Relaxed point defects in GaSb2SeS3Cl (P21/m)

Each is one defect in a periodic cell, named by the atoms that it adds and removes. Nearby atoms may have rearranged, and its site needn't be the most stable one. Unless it was free, the lattice is the bulk crystal's, which may come from another functional.

One Cl vacancy (Cl7Ga8S24Sb16Se8, charge +1), loosely relaxed in r2SCAN+rVV10:
63
Lattice="0.1917 7.7485 -5.5282 0.1917 -7.7485 -5.5282 -19.3611 0 -0.0009" pbc="T T T"
Cl -10.074 -0.968 -9.796
Se -0.645 0.975 -9.788
S -16.064 0.95 -9.368
Sb -11.572 -2.932 -8.802
Sb -11.755 0.95 -8.795
S -5.329 -2.9 -8.295
S -13.413 -0.888 -8.303
S -5.322 0.963 -8.288
S -13.551 2.899 -8.296
Sb -7.14 -0.964 -7.81
Sb -7.108 2.91 -7.841
S -2.733 -4.842 -7.245
S -2.722 -0.961 -7.23
S -2.709 2.906 -7.214
Se -18.147 -4.844 -6.799
Cl -8.804 -2.937 -6.774
Se -18.133 -0.963 -6.791
Cl -8.777 0.981 -6.833
Cl -8.773 4.839 -6.827
Se -18.099 2.903 -6.748
Sb -4.295 -6.78 -6.043
Sb -4.299 -2.908 -6.042
Sb -4.291 0.964 -6.029
Sb -4.29 4.85 -6.027
Ga -1.076 -4.841 -5.79
Ga -1.061 -0.964 -5.778
Ga -1.04 2.908 -5.769
Ga -1.06 6.779 -5.778
S -6.122 -4.842 -5.557
S -6.133 -0.97 -5.551
S -6.13 2.908 -5.573
S -12.853 -6.72 -5.543
S -12.853 -2.967 -5.54
S -12.84 0.956 -5.51
S -12.841 4.856 -5.51
S -6.131 6.781 -5.549
Ga -17.942 -6.783 -5.279
Ga -17.943 -2.906 -5.279
Ga -17.896 0.948 -5.243
Ga -17.896 4.859 -5.245
Sb -14.741 -4.847 -5.037
Sb -14.707 -0.976 -5.037
Sb -14.638 2.903 -5.019
Sb -14.705 6.78 -5.039
Se -0.836 -2.908 -4.259
Cl -10.265 -0.977 -4.27
Cl -10.222 2.905 -4.304
Se -0.804 0.965 -4.244
Se -0.803 4.85 -4.244
S -16.256 -2.888 -3.84
S -16.189 0.918 -3.809
S -16.189 4.892 -3.81
Sb -11.944 -2.904 -3.264
Sb -11.761 0.985 -3.276
S -5.512 -2.89 -2.759
S -13.601 -1.062 -2.773
S -5.522 0.973 -2.765
S -13.612 2.899 -2.775
Sb -7.332 -0.966 -2.279
Sb -7.321 2.912 -2.287
S -2.911 -0.972 -1.703
Se -18.324 -0.978 -1.263
Cl -8.993 1.005 -1.245

One Cl vacancy (Cl7Ga8S24Sb16Se8, charge -1), relaxed in r2SCAN+rVV10:
63
Lattice="0.1917 7.7485 -5.5282 0.1917 -7.7485 -5.5282 -19.3611 0 -0.0009" pbc="T T T"
Se -0.653 0.963 -9.832
Cl -9.983 -0.968 -9.746
S -16.056 0.974 -9.344
Sb -11.494 1.389 -8.849
Sb -11.66 -2.82 -8.714
S -5.363 -2.905 -8.307
S -5.379 0.96 -8.308
S -13.516 2.904 -8.272
S -13.486 -1.06 -8.243
Sb -7.204 -0.98 -7.79
Sb -7.156 2.908 -7.826
S -2.732 -4.844 -7.26
S -2.745 -0.961 -7.272
S -2.769 2.905 -7.284
Se -18.183 2.901 -6.854
Se -18.139 -4.845 -6.801
Se -18.149 -0.98 -6.817
Cl -8.739 0.971 -6.754
Cl -8.741 4.845 -6.757
Cl -8.755 -2.955 -6.663
Sb -4.311 -6.779 -6.07
Sb -4.313 -2.912 -6.072
Sb -4.318 0.959 -6.067
Sb -4.319 4.849 -6.068
Ga -1.083 2.906 -5.853
Ga -1.049 -4.842 -5.82
Ga -1.058 -0.969 -5.837
Ga -1.058 6.783 -5.839
S -6.113 -4.844 -5.563
S -6.135 -0.973 -5.553
S -6.145 2.905 -5.576
S -6.134 6.78 -5.553
S -12.804 -6.694 -5.491
S -12.802 -2.991 -5.493
S -12.796 0.976 -5.484
S -12.796 4.836 -5.482
Ga -17.89 -6.788 -5.27
Ga -17.889 -2.902 -5.268
Ga -17.925 0.979 -5.307
Ga -17.925 4.825 -5.312
Sb -14.654 -4.84 -5.086
Sb -14.591 -0.936 -4.95
Sb -14.613 2.911 -4.984
Sb -14.593 6.757 -4.95
Se -0.845 -2.899 -4.303
Se -0.871 0.976 -4.321
Se -0.869 4.837 -4.323
Cl -10.171 -0.963 -4.222
Cl -10.144 2.906 -4.201
S -16.302 4.833 -3.852
S -16.246 -2.913 -3.814
S -16.3 0.979 -3.849
Sb -11.691 -3.322 -3.32
Sb -11.844 0.885 -3.19
S -5.57 -2.893 -2.78
S -5.555 0.974 -2.776
S -13.664 -0.885 -2.718
S -13.637 2.903 -2.735
Sb -7.396 -0.956 -2.262
Sb -7.397 2.908 -2.276
S -2.937 -0.976 -1.744
Se -18.341 -0.963 -1.291
Cl -8.943 1.018 -1.133

One Cl vacancy (Cl7Ga8S24Sb16Se8, atomic moments summing to 0.5 μB), loosely relaxed in r2SCAN+rVV10:
63
Lattice="0.1917 7.7485 -5.5282 0.1917 -7.7485 -5.5282 -19.3611 0 -0.0009" pbc="T T T"
Se -0.655 0.973 -9.825
Cl -10.053 -0.896 -9.747
S -16.072 0.964 -9.377
Sb -11.633 -2.832 -8.755
Sb -11.616 1.243 -8.826
S -5.352 -2.897 -8.296
S -13.424 -0.926 -8.297
S -5.353 0.973 -8.285
S -13.591 2.916 -8.3
Sb -7.174 -0.966 -7.792
Sb -7.149 2.915 -7.817
S -2.747 -4.843 -7.264
S -2.74 -0.96 -7.252
S -2.732 2.907 -7.237
Se -18.152 -4.849 -6.828
Se -18.149 -0.958 -6.822
Cl -8.762 0.974 -6.768
Se -18.132 2.901 -6.8
Cl -8.768 4.848 -6.76
Cl -8.774 -2.932 -6.717
Sb -4.307 -6.779 -6.053
Sb -4.308 -2.905 -6.054
Sb -4.3 0.964 -6.038
Sb -4.301 4.85 -6.04
Ga -1.069 -4.843 -5.829
Ga -1.062 -0.961 -5.814
Ga -1.05 2.905 -5.802
Ga -1.063 6.776 -5.815
S -6.122 -4.843 -5.553
S -6.137 2.907 -5.564
S -12.847 -6.687 -5.521
S -12.841 -2.995 -5.534
S -6.133 -0.968 -5.545
S -12.815 0.97 -5.496
S -12.815 4.852 -5.5
S -6.134 6.78 -5.545
Ga -17.928 -6.788 -5.297
Ga -17.927 -2.901 -5.309
Ga -17.896 0.962 -5.277
Ga -17.904 4.842 -5.278
Sb -14.726 -4.845 -5.092
Sb -14.649 -0.973 -5.015
Sb -14.626 2.913 -4.997
Sb -14.65 6.783 -5.001
Se -0.842 -2.907 -4.301
Se -0.822 0.966 -4.279
Se -0.831 4.846 -4.283
Cl -10.241 -1.01 -4.222
Cl -10.2 2.888 -4.223
S -16.268 -2.89 -3.859
S -16.23 0.939 -3.827
S -16.246 4.862 -3.826
Sb -11.872 -3.102 -3.279
Sb -11.789 0.943 -3.24
S -5.545 -2.897 -2.759
S -13.6 -1.048 -2.776
S -5.547 0.971 -2.766
S -13.621 2.912 -2.755
Sb -7.366 -0.961 -2.263
Sb -7.358 2.914 -2.275
S -2.932 -0.976 -1.725
Se -18.34 -0.98 -1.287
Cl -8.966 1.006 -1.19
